Relaxed point defects in BiVO4 (I41/amd)

Each is one defect in a periodic cell, named by the atoms that it adds and removes. Nearby atoms may have rearranged, and its site needn't be the most stable one. Unless it was free, the lattice is the bulk crystal's, which may come from another functional.

One O vacancy (Bi12O47V12), relaxed in r2SCAN:
71
Lattice="-7.3032 7.3032 0 3.6516 -3.6516 -9.6621 -18.2581 3.6516 3.2207" pbc="T T T"
Bi -3.657 1.69 -8.861
V -0.028 -1.836 -8.847
O -3.664 -0.466 -8.34
O -7.334 -0.493 -7.783
O -0.001 -0.511 -7.763
O -7.355 4.147 -7.759
V -3.664 -1.814 -7.239
Bi -7.337 1.834 -7.248
O -12.265 1.788 -6.728
O -9.615 1.841 -6.712
O -4.964 1.825 -6.711
O -2.328 1.802 -6.713
O -19.597 5.427 -6.17
O -16.947 5.48 -6.157
O -12.282 5.49 -6.155
O -9.648 5.475 -6.165
Bi -14.632 5.534 -5.663
Bi 0.014 -1.826 -5.631
V -10.939 1.821 -5.629
V -3.648 1.815 -5.626
O -7.315 0.541 -5.118
O -7.299 3.176 -5.096
O -14.606 3.274 -5.045
O -10.97 3.144 -4.55
O -10.914 0.499 -4.545
O -3.663 0.488 -4.537
O -3.64 3.132 -4.522
V -14.619 1.944 -3.999
V -7.304 1.85 -4.016
Bi -18.244 5.462 -3.99
Bi -10.975 5.475 -4.001
O -15.928 5.502 -3.503
O -13.274 5.52 -3.492
O -8.628 5.495 -3.454
O -5.99 5.48 -3.482
O -15.987 1.691 -3.02
O -13.266 1.686 -2.998
O -8.625 1.843 -2.919
O -5.988 1.828 -2.924
Bi -10.966 1.786 -2.409
Bi -3.594 1.791 -2.417
V -14.602 5.481 -2.416
V -7.303 5.507 -2.386
O -10.988 4.139 -1.886
O -18.231 4.152 -1.918
O -18.263 6.794 -1.907
O -10.937 6.781 -1.891
O -14.593 4.148 -1.349
O -7.305 4.186 -1.261
O -14.612 6.798 -1.307
O -7.293 6.828 -1.296
Bi -7.313 1.789 -0.831
V -18.253 5.467 -0.803
V -10.948 5.455 -0.796
Bi -21.886 9.058 -0.767
O -12.303 1.782 -0.292
O -9.65 1.794 -0.268
O -5 1.83 -0.262
O -2.35 1.785 -0.279
O -19.598 5.441 0.239
O -16.912 5.467 0.244
O -9.613 5.428 0.282
O -12.262 5.482 0.297
Bi -14.665 5.466 0.795
V -18.28 9.112 0.816
O -14.628 3.138 1.332
O -21.888 7.804 1.307
O -14.632 7.822 1.337
O -18.275 7.835 1.941
V -21.921 9.118 2.419
Bi -18.258 5.403 2.607
